Relaxed crystal structures

YBiXe2F6 (Fm-3m), relaxed in r2SCAN:
{"group": "Fm-3m", "cell": {"a": 9.159}, "sites": [["Xe", "8c", 0.25, 0.25, 0.25], ["Y", "4a", 0, 0, 0], ["Bi", "4b", 0.5, 0.5, 0.5], ["F", "24e", 0.2442, 0, 0]]}

BiScKr2F6 (Fm-3m), relaxed in r2SCAN:
{"group": "Fm-3m", "cell": {"a": 8.756}, "sites": [["Kr", "8c", 0.25, 0.25, 0.25], ["Sc", "4a", 0, 0, 0], ["Bi", "4b", 0.5, 0.5, 0.5], ["F", "24e", 0.2346, 0, 0]]}

Ar2BiScF6 (Fm-3m), relaxed in r2SCAN:
{"group": "Fm-3m", "cell": {"a": 8.673}, "sites": [["Ar", "8c", 0.25, 0.25, 0.25], ["Sc", "4a", 0, 0, 0], ["Bi", "4b", 0.5, 0.5, 0.5], ["F", "24e", 0.2351, 0, 0]]}
